Relaxed structures from a DFT study of the threading mixed (a+c) dislocation in GaN (P63mc)

They can include metastable forms and reference structures, such as a clean host or a free molecule. Learned potentials proposed many of the starting structures, and made any amorphous part.

A clean dipole's atoms and cell (168 Ga and 168 N atoms), relaxed in r2SCAN:
336
Lattice="18.8978 -19.3703 1.9631 19.211 19.3703 -2.7413 0 0 5.1837" pbc="T T T"
N 23.331 14.576 -2.09
Ga 24.945 10.11 -1.704
N 18.668 11.955 -1.612
N 12.343 12.043 -1.533
N 15.537 11.999 -1.487
Ga 23.383 12.769 -1.474
N 20.372 14.684 -1.54
Ga 21.794 10.1 -1.298
N 17.302 14.752 -1.34
Ga 20.255 7.389 -1.099
N 19.277 17.5 -1.087
Ga 10.71 7.392 -1.008
Ga 18.655 10.124 -1.017
Ga 12.287 10.174 -0.953
Ga 20.279 12.84 -1.043
Ga 13.933 7.397 -0.89
Ga 17.116 7.381 -0.919
Ga 15.493 10.148 -0.903
Ga 21.972 15.537 -0.948
Ga 12.479 4.629 -0.796
Ga 15.678 4.628 -0.767
Ga 18.831 4.626 -0.845
N 30.994 4.744 -0.769
Ga 13.967 12.923 -0.806
Ga 17.149 12.894 -0.836
Ga 33.74 0.931 -0.682
Ga 36.901 0.893 -0.708
Ga 18.916 15.641 -0.672
Ga 30.565 1.002 -0.627
Ga 27.415 1.289 -0.631
Ga 15.778 15.677 -0.584
N 29.581 7.474 -0.394
Ga 32.543 3.715 -0.318
N 27.882 4.816 -0.306
N 28.038 10.163 -0.183
Ga 4.882 0.51 -0.1
Ga 29.473 3.804 -0.071
N 26.392 -4.406 0.011
Ga 31.176 6.514 0.041
N 26.445 7.482 0.037
Ga 1.932 0.812 0.056
Ga 24.604 -3.572 0.166
N 24.883 10.139 0.236
N 24.882 4.775 0.335
Ga 28.078 6.591 0.444
N 29.807 -4.501 0.537
N 5.879 4.393 0.506
N 23.322 7.44 0.493
N 23.321 12.835 0.464
Ga 26.349 -6.286 0.625
Ga 4.06 3.554 0.632
N 21.745 10.131 0.643
N 33.04 -4.577 0.657
N 7.494 7.305 0.688
Ga 26.524 9.273 0.682
Ga 27.951 -9.172 0.795
Ga 7.3 -6.566 0.765
Ga 26.525 4.067 0.796
N 20.229 7.39 0.844
N 31.849 -1.775 0.948
N 35.013 -1.829 0.938
N 21.904 4.669 0.875
Ga 24.955 6.587 0.944
N 18.627 10.141 0.93
Ga 24.952 11.936 0.871
N 20.223 12.886 0.901
Ga 29.628 -6.397 1.012
N 28.692 -1.63 0.964
N 9.256 4.53 1.013
N 10.73 7.378 0.959
N 17.113 7.379 1.031
N 12.301 10.179 1.008
N 21.874 15.63 0.99
Ga 5.756 -4.075 1.098
N 18.838 4.61 1.103
N 13.946 7.389 1.068
Ga 23.372 9.243 1.109
N 15.487 10.159 1.051
N 17.114 12.927 1.114
Ga 28.289 -3.503 1.2
N 36.926 0.929 1.247
N 23.881 1.989 1.172
N 12.504 4.605 1.166
N 15.698 4.612 1.188
N 13.957 12.948 1.151
Ga 23.476 14.629 1.155
N 33.764 0.971 1.275
N 30.585 1.064 1.335
N 27.444 1.371 1.315
N 20.737 1.853 1.291
Ga 21.818 11.925 1.318
N 18.848 15.695 1.275
Ga 31.49 -3.647 1.355
N 25.513 -0.565 1.413
N 8.051 1.656 1.383
N 11.23 1.803 1.381
N 14.406 1.839 1.392
N 17.574 1.835 1.367
Ga 21.843 6.507 1.388
N 15.726 15.72 1.37
N 3.215 -2.006 1.545
Ga 23.509 3.827 1.458
Ga 9.115 6.425 1.508
Ga 20.227 9.211 1.453
N 13.102 -0.947 1.649
N 16.272 -0.939 1.614
N 19.435 -0.936 1.602
N 22.576 -0.878 1.591
Ga 7.698 3.536 1.63
N 32.556 3.755 1.633
Ga 18.714 6.459 1.639
Ga 17.076 9.215 1.646
Ga 10.67 9.254 1.551
Ga 18.689 11.949 1.626
N 6.804 -1.34 1.708
N 9.925 -1.027 1.714
Ga 33.488 -0.905 1.691
Ga 36.651 -0.946 1.658
Ga 30.352 -0.824 1.716
Ga 20.445 3.712 1.741
Ga 12.35 6.475 1.697
Ga 15.551 6.467 1.735
Ga 13.891 9.24 1.678
Ga 12.325 12.023 1.687
Ga 15.535 11.986 1.743
Ga 20.397 14.656 1.702
N 14.914 -14.704 1.812
N 18.113 -14.749 1.797
N 14.965 -3.707 1.846
N 18.147 -3.716 1.829
N 4.864 0.531 1.825
Ga 10.931 3.675 1.824
N 21.389 -14.822 1.935
N 21.363 -3.695 1.902
Ga 27.334 -0.572 1.86
Ga 14.136 3.703 1.886
Ga 17.309 3.695 1.861
N 29.452 3.887 1.866
Ga 17.289 14.727 1.892
N 16.689 -11.981 1.968
N 19.917 -12.026 2.033
N 18.351 -9.246 2.038
N 16.703 -6.477 1.976
N 19.91 -6.485 2.022
N 11.814 -3.726 1.956
N 1.947 0.857 2.005
Ga 22.384 1.007 1.994
Ga 25.558 1.405 2.015
Ga 35.4 1.844 1.997
N 31.155 6.542 1.985
N 13.515 -11.938 2.068
N 15.153 -9.217 2.058
N 13.526 -6.466 2.06
N 24.637 -3.593 2.124
Ga 9.711 0.858 2.126
Ga 12.86 0.923 2.11
Ga 16.026 0.927 2.096
Ga 19.199 0.934 2.059
Ga 32.238 1.889 2.052
Ga 29.073 2.041 2.144
Ga 19.24 17.462 2.138
N 21.578 -9.256 2.17
N 11.988 -9.206 2.233
N 23.141 -6.428 2.214
N 8.71 -3.865 2.201
Ga 16.481 -15.689 2.342
N 23.183 -12.08 2.28
N 10.38 -6.507 2.289
Ga 14.724 -1.843 2.341
Ga 17.891 -1.847 2.319
Ga 21.064 -1.814 2.333
Ga 24.242 -1.696 2.323
Ga 6.682 0.581 2.268
Ga 19.683 -15.736 2.377
N 24.793 -9.196 2.446
Ga 11.565 -1.862 2.411
Ga 4.926 -1.473 2.413
Ga 1.726 -1.031 2.377
N 28.02 6.564 2.383
Ga 16.576 -4.616 2.521
Ga 19.777 -4.611 2.55
Ga 8.417 -2.012 2.512
Ga 31.07 4.687 2.47
Ga 15.093 -12.905 2.591
Ga 18.27 -12.937 2.567
Ga 18.309 -7.391 2.647
N 26.411 -6.295 2.603
Ga 13.424 -4.612 2.595
N 4.084 3.562 2.579
N 26.407 3.784 2.614
N 26.466 9.243 2.622
Ga 21.491 -12.991 2.711
Ga 16.746 -10.153 2.66
Ga 19.944 -10.177 2.711
Ga 15.131 -7.377 2.672
N 7.233 -6.524 2.705
Ga 23.037 -4.529 2.709
Ga 3.622 1.667 2.746
Ga 13.59 -10.129 2.766
N 27.982 -9.169 2.767
Ga 11.997 -7.381 2.841
Ga 21.527 -7.377 2.762
Ga 10.329 -4.661 2.795
Ga 29.649 7.443 2.846
N 24.883 11.897 2.812
Ga 23.165 -10.193 2.918
N 5.632 -3.756 2.913
Ga 27.998 4.725 2.94
N 24.893 6.531 2.883
Ga 10.454 -10.1 3.03
Ga 24.756 -7.297 3.037
N 29.654 -6.376 2.978
N 23.316 9.21 3.05
Ga 24.741 -13.081 3.075
N 28.217 -3.516 3.136
Ga 28.094 10.146 3.059
Ga 26.353 -10.164 3.238
Ga 8.87 -7.395 3.163
Ga 26.434 -4.416 3.249
Ga 7.239 -4.681 3.256
N 31.445 -3.616 3.313
N 21.783 6.466 3.331
Ga 26.519 7.448 3.281
N 21.757 11.904 3.258
Ga 27.971 -7.288 3.409
N 23.415 3.743 3.393
N 20.182 9.19 3.397
N 9.151 6.405 3.475
N 10.694 9.25 3.517
N 33.433 -0.856 3.644
N 36.586 -0.892 3.614
N 7.686 3.534 3.585
Ga 25.029 4.731 3.58
N 18.67 6.428 3.588
N 13.892 9.239 3.635
N 17.054 9.207 3.596
N 30.302 -0.783 3.666
N 20.379 3.663 3.688
Ga 5.929 4.425 3.742
N 15.526 6.446 3.689
N 12.349 6.457 3.657
Ga 23.387 7.419 3.737
Ga 29.761 -4.552 3.75
N 27.297 -0.544 3.793
N 10.91 3.647 3.785
N 14.1 3.67 3.843
N 17.258 3.656 3.813
Ga 33.012 -4.609 3.881
Ga 7.471 7.316 3.898
N 19.142 0.888 4.014
N 22.326 0.956 3.953
N 25.504 1.331 3.951
N 32.186 1.943 4.006
N 35.347 1.896 3.951
N 9.677 0.817 4.078
N 12.819 0.881 4.064
N 15.976 0.886 4.051
N 29.07 2.118 4.095
Ga 21.933 4.694 4.118
Ga 34.981 -1.862 4.164
Ga 31.821 -1.819 4.172
Ga 28.667 -1.707 4.186
N 6.652 0.568 4.204
Ga 9.226 4.574 4.225
N 16.504 -15.654 4.299
N 19.713 -15.694 4.339
N 14.676 -1.885 4.295
N 17.847 -1.887 4.274
N 21.024 -1.862 4.29
N 24.179 -1.779 4.281
N 1.656 -0.971 4.337
N 11.517 -1.911 4.365
N 4.859 -1.357 4.352
Ga 23.829 2.076 4.405
N 15.094 -12.879 4.543
N 18.287 -12.908 4.525
N 13.371 -4.647 4.544
N 16.54 -4.643 4.476
N 19.757 -4.638 4.512
N 8.41 -2.091 4.46
Ga 20.705 1.887 4.518
N 16.74 -10.143 4.614
N 15.101 -7.388 4.623
N 18.298 -7.4 4.605
Ga 8.033 1.728 4.603
Ga 11.206 1.839 4.605
Ga 14.378 1.862 4.619
Ga 17.546 1.858 4.595
Ga 19.353 -17.577 4.733
N 21.527 -12.97 4.676
N 19.957 -10.171 4.673
N 13.563 -10.121 4.713
N 21.538 -7.394 4.729
N 10.254 -4.713 4.738
N 23.03 -4.572 4.68
Ga 25.529 -0.534 4.667
N 3.545 1.759 4.701
N 11.945 -7.4 4.785
Ga 3.159 -2.088 4.778
Ga 16.246 -0.915 4.842
Ga 19.411 -0.908 4.831
Ga 22.561 -0.837 4.823
N 23.199 -10.206 4.89
Ga 9.905 -0.973 4.938
Ga 13.079 -0.916 4.876
Ga 18.141 -14.784 5.021
Ga 14.963 -14.744 5.043
N 10.407 -10.111 4.972
N 24.795 -7.322 5.011
Ga 6.772 -1.263 4.953
Ga 21.399 -14.873 5.148
N 24.809 -13.077 5.053
N 8.804 -7.432 5.106
Ga 14.946 -3.684 5.076
Ga 18.122 -3.692 5.055
Ga 21.331 -3.661 5.123
Ga 16.708 -11.997 5.197
N 26.397 -10.178 5.211
Ga 16.693 -6.46 5.205
Ga 19.887 -6.466 5.246
N 7.133 -4.78 5.193
Ga 11.808 -3.692 5.19
Ga 13.559 -11.957 5.304
Ga 19.913 -12.042 5.253
Ga 15.167 -9.214 5.291
Ga 18.345 -9.243 5.264
Ga 13.533 -6.449 5.294
Ga 21.554 -9.256 5.388
N 28.004 -7.281 5.382
Ga 23.105 -6.41 5.431
Ga 23.147 -12.097 5.49
Ga 12.022 -9.205 5.472
Ga 10.409 -6.484 5.531
Ga 8.736 -3.783 5.452
Ga 24.757 -9.203 5.657
N 19.303 -17.52 6.688

A clean dipole's atoms and cell (168 Ga and 168 N atoms), relaxed in r2SCAN:
336
Lattice="19.2162 -19.3719 2.4484 18.8953 19.3719 -3.2204 0 0 5.1837" pbc="T T T"
N 16.948 11.996 -1.87
N 21.705 9.215 -1.777
N 20.163 11.985 -1.761
N 23.331 11.995 -1.797
N 15.472 14.844 -1.817
N 18.721 14.769 -1.663
Ga 13.672 10.167 -1.555
N 21.915 14.763 -1.641
Ga 28.037 7.449 -1.509
Ga 26.445 10.163 -1.375
N 20.622 17.536 -1.437
N 17.446 17.572 -1.449
Ga 16.888 10.119 -1.278
Ga 15.332 12.949 -1.322
Ga 24.908 7.425 -1.202
Ga 20.109 10.133 -1.151
Ga 23.294 10.159 -1.182
Ga 24.932 12.915 -1.189
Ga 26.616 4.717 -1.125
Ga 18.543 7.351 -1.141
Ga 21.753 7.388 -1.085
Ga 18.567 12.899 -1.133
Ga 21.768 12.907 -1.094
Ga 17.148 15.699 -1.006
Ga 20.334 4.612 -0.91
Ga 23.509 4.647 -0.935
Ga 20.353 15.672 -0.943
Ga 28.59 2.09 -0.789
Ga 25.46 1.912 -0.688
Ga 19.076 18.452 -0.72
Ga 35.336 0.975 -0.628
Ga 32.204 1.266 -0.614
Ga 19.143 1.821 -0.618
Ga 22.303 1.864 -0.626
Ga 30.314 -0.507 -0.483
N 32.564 4.783 -0.375
Ga 21.062 -0.929 -0.288
Ga 24.223 -0.89 -0.314
Ga 27.363 -0.809 -0.328
N 7.077 4.641 -0.282
Ga 12.851 0.537 -0.124
Ga 34.167 3.786 -0.115
N 10.35 4.575 -0.113
N 8.858 7.397 -0.065
Ga 26.217 -3.632 0.031
Ga 9.882 0.84 0.031
Ga 3.567 0.918 0.049
Ga 6.731 0.911 0.038
N 31.311 -4.391 0.124
N 10.518 10.209 0.096
Ga 29.492 -3.551 0.248
N 12.115 7.326 0.218
Ga 16.796 -3.801 0.322
Ga 5.442 3.695 0.261
Ga 8.652 3.664 0.33
N 29.55 4.798 0.267
N 13.712 4.41 0.401
N 27.976 7.47 0.431
N 13.717 10.182 0.418
Ga 7.207 6.469 0.452
Ga 11.924 3.576 0.557
Ga 10.425 6.414 0.638
N 15.325 7.284 0.59
N 26.4 10.183 0.57
N 15.369 12.969 0.646
Ga 31.277 -6.288 0.73
N 12.205 -4.773 0.728
Ga 31.186 4.079 0.713
N 24.887 7.418 0.744
N 16.911 10.124 0.687
Ga 15.401 -6.589 0.838
N 26.591 4.69 0.817
N 18.561 7.331 0.822
N 20.109 10.135 0.806
N 23.273 10.167 0.768
N 18.566 12.917 0.827
N 24.888 12.946 0.759
N 10.645 -7.438 0.886
N 17.128 4.504 0.93
Ga 29.602 6.604 0.883
N 21.756 7.375 0.869
Ga 12.077 9.207 0.864
N 21.744 12.928 0.86
N 33.483 -1.654 1.001
N 23.521 4.621 1.016
Ga 13.669 6.289 1.016
N 17.127 15.727 0.955
N 20.317 15.704 1.013
N 20.362 4.58 1.05
Ga 28.013 9.274 1.058
Ga 13.688 12.058 1.068
N 7.552 -7.388 1.236
Ga 13.848 -4.066 1.189
Ga 33.131 -3.534 1.248
N 28.646 2.009 1.161
Ga 15.271 9.175 1.186
N 19.035 18.493 1.234
Ga 12.278 -6.585 1.337
N 9.226 -4.667 1.267
N 35.357 1.029 1.331
N 32.236 1.342 1.325
N 19.171 1.778 1.341
N 22.335 1.831 1.332
N 25.497 1.873 1.27
Ga 26.497 6.533 1.314
Ga 24.873 9.25 1.339
Ga 16.927 11.982 1.346
N 30.295 -0.528 1.442
N 16.014 1.633 1.357
Ga 28.191 3.836 1.409
Ga 16.948 6.4 1.404
Ga 18.504 9.2 1.402
Ga 23.333 11.993 1.436
Ga 15.443 14.8 1.395
Ga 10.695 -9.241 1.502
N 6.16 -4.608 1.495
Ga 20.186 6.45 1.549
Ga 23.367 6.479 1.52
Ga 21.711 9.226 1.453
Ga 20.151 11.977 1.465
N 11.203 -1.986 1.564
N 24.249 -0.927 1.641
N 27.379 -0.854 1.621
Ga 15.611 3.505 1.594
Ga 18.696 14.745 1.558
Ga 21.896 14.747 1.588
N 8.058 -1.851 1.683
N 14.766 -1.368 1.708
N 17.907 -1.062 1.728
N 21.087 -0.968 1.669
Ga 35.143 -0.855 1.744
Ga 18.811 3.65 1.748
Ga 25.135 3.732 1.685
Ga 9.165 -6.505 1.78
N 4.896 -1.833 1.758
N 12.834 0.568 1.805
Ga 21.997 3.697 1.773
N 34.141 3.868 1.818
Ga 17.422 17.535 1.775
Ga 20.594 17.513 1.79
Ga 10.832 -3.825 1.85
Ga 32.114 -0.579 1.885
N 19.879 -3.753 2.027
N 23.038 -3.714 1.952
N 26.247 -3.674 1.992
N 3.593 0.942 2.004
N 6.756 0.939 1.993
N 9.897 0.881 1.982
Ga 27.157 1.033 1.993
Ga 30.358 1.476 2.03
N 23.076 -14.726 2.13
Ga 7.767 -3.71 2.133
Ga 17.674 0.826 2.109
Ga 20.81 0.908 2.084
Ga 23.973 0.949 2.052
Ga 33.849 2.015 2.129
N 19.907 -14.722 2.198
N 21.628 -6.489 2.196
N 24.822 -6.46 2.179
N 29.515 -3.559 2.195
N 5.467 3.719 2.219
N 21.636 -11.981 2.277
N 24.834 -11.969 2.259
N 23.275 -9.226 2.268
N 26.492 -9.197 2.327
N 28.062 -6.398 2.33
N 16.775 -3.885 2.259
Ga 4.631 -3.692 2.253
Ga 14.656 0.574 2.253
N 8.683 3.698 2.293
N 16.79 -14.656 2.391
N 18.481 -11.969 2.439
N 20.099 -9.248 2.366
N 18.478 -6.54 2.379
Ga 19.56 -1.887 2.445
Ga 22.722 -1.842 2.391
Ga 25.887 -1.791 2.386
Ga 29.053 -1.665 2.363
Ga 12.88 -1.402 2.408
Ga 9.706 -1.004 2.385
Ga 6.52 -0.932 2.45
N 7.23 6.488 2.412
Ga 19.616 -18.453 2.531
Ga 16.394 -2.038 2.537
Ga 3.347 -0.925 2.487
N 11.957 3.596 2.515
N 31.063 3.759 2.529
N 16.942 -9.258 2.625
N 10.46 6.431 2.605
Ga 21.483 -15.685 2.731
N 31.344 -6.291 2.708
Ga 21.498 -4.624 2.696
Ga 24.675 -4.584 2.674
Ga 11.563 1.699 2.715
Ga 2.044 1.846 2.731
Ga 5.212 1.85 2.709
Ga 8.384 1.817 2.724
Ga 18.344 -15.677 2.844
N 15.34 -11.937 2.759
N 15.343 -6.562 2.776
Ga 27.933 -4.495 2.802
N 29.54 6.539 2.821
N 12.112 9.199 2.836
Ga 20.068 -12.92 2.948
Ga 23.229 -12.909 2.859
Ga 21.702 -10.154 2.945
Ga 24.88 -10.126 2.918
Ga 23.243 -7.372 2.851
Ga 26.448 -7.326 2.907
Ga 18.393 -4.685 2.864
Ga 7.097 4.614 2.94
Ga 32.669 4.684 2.872
Ga 28.089 -10.112 3.043
N 13.79 -9.241 3.016
Ga 20.094 -7.411 2.957
N 13.73 -3.783 3.007
N 13.731 6.299 2.994
N 27.964 9.243 2.999
N 13.711 12.069 3.042
Ga 18.557 -10.164 3.125
Ga 29.682 -7.271 3.144
Ga 10.357 4.532 3.099
Ga 16.944 -12.885 3.185
N 12.207 -11.896 3.206
Ga 16.972 -7.442 3.24
N 33.119 -3.531 3.203
Ga 8.847 7.381 3.152
N 15.302 9.173 3.159
N 12.216 -6.529 3.276
Ga 15.321 -4.724 3.333
N 28.093 3.743 3.347
N 26.442 6.488 3.258
N 24.845 9.233 3.286
Ga 10.484 10.197 3.308
N 10.639 -9.208 3.443
Ga 31.363 -4.424 3.361
N 16.974 6.379 3.37
Ga 12.076 7.3 3.428
N 18.519 9.195 3.363
Ga 15.417 -10.144 3.453
N 15.538 3.519 3.528
Ga 29.696 4.745 3.512
N 20.175 6.426 3.507
N 23.333 6.447 3.471
Ga 13.835 -12.803 3.601
N 25.067 3.678 3.632
Ga 13.754 4.419 3.64
Ga 13.842 -7.446 3.674
N 9.106 -6.464 3.724
N 35.109 -0.815 3.696
N 18.766 3.619 3.706
N 21.945 3.654 3.727
N 10.737 -3.741 3.786
N 32.083 -0.565 3.821
Ga 15.291 7.291 3.8
Ga 12.269 -10.108 3.873
Ga 12.352 -4.729 3.974
N 20.755 0.858 4.037
N 23.908 0.894 4.008
N 27.087 0.974 3.953
N 30.291 1.36 3.969
Ga 10.71 -7.417 4.13
N 7.701 -3.661 4.08
N 17.624 0.786 4.059
N 33.842 2.094 4.077
Ga 17.082 4.555 4.143
N 4.58 -3.654 4.205
Ga 33.465 -1.725 4.221
N 14.619 0.547 4.186
N 22.67 -1.893 4.345
N 25.836 -1.848 4.341
N 28.977 -1.756 4.317
N 12.826 -1.328 4.344
N 9.647 -0.953 4.345
N 19.509 -1.941 4.4
N 3.297 -0.883 4.441
N 6.463 -0.885 4.406
N 19.638 -18.422 4.487
Ga 7.578 -7.387 4.477
Ga 9.255 -4.692 4.511
N 16.392 -2.116 4.488
N 21.448 -4.665 4.648
N 24.647 -4.619 4.634
Ga 15.989 1.709 4.579
N 21.501 -15.662 4.684
Ga 6.153 -4.624 4.73
N 11.501 1.781 4.673
N 1.996 1.887 4.684
N 5.168 1.89 4.665
N 8.345 1.865 4.681
N 18.349 -15.643 4.794
N 23.239 -12.892 4.814
N 23.224 -7.387 4.806
N 18.317 -4.742 4.809
N 27.923 -4.546 4.773
Ga 11.15 -2.073 4.797
N 20.062 -12.903 4.898
N 21.688 -10.152 4.896
N 24.886 -10.123 4.876
N 20.05 -7.431 4.905
N 26.452 -7.343 4.87
Ga 8.027 -1.884 4.909
Ga 14.737 -1.286 4.945
Ga 17.887 -0.999 4.95
N 28.114 -10.113 5.009
Ga 4.867 -1.855 4.986
N 16.916 -12.862 5.126
N 18.523 -10.162 5.069
N 29.718 -7.288 5.118
Ga 18.102 -17.507 5.249
N 16.905 -7.472 5.183
Ga 23.015 -3.679 5.179
N 15.205 -4.814 5.271
Ga 19.866 -3.713 5.259
Ga 19.96 -14.757 5.432
Ga 23.112 -14.753 5.359
N 15.362 -10.161 5.394
Ga 21.628 -6.463 5.428
Ga 24.805 -6.432 5.405
N 13.768 -12.844 5.541
Ga 21.667 -11.992 5.51
Ga 24.844 -11.978 5.485
Ga 23.281 -9.216 5.498
Ga 26.479 -9.191 5.549
Ga 28.026 -6.377 5.548
Ga 16.864 -14.708 5.632
Ga 20.125 -9.24 5.603
N 13.768 -7.48 5.615
Ga 18.5 -6.512 5.619
Ga 18.532 -11.988 5.678
N 12.206 -10.137 5.813
Ga 16.989 -9.268 5.866
Ga 15.406 -11.974 6
Ga 13.847 -9.271 6.26
Ga 12.276 -11.934 6.448
N 18.054 -17.458 7.203
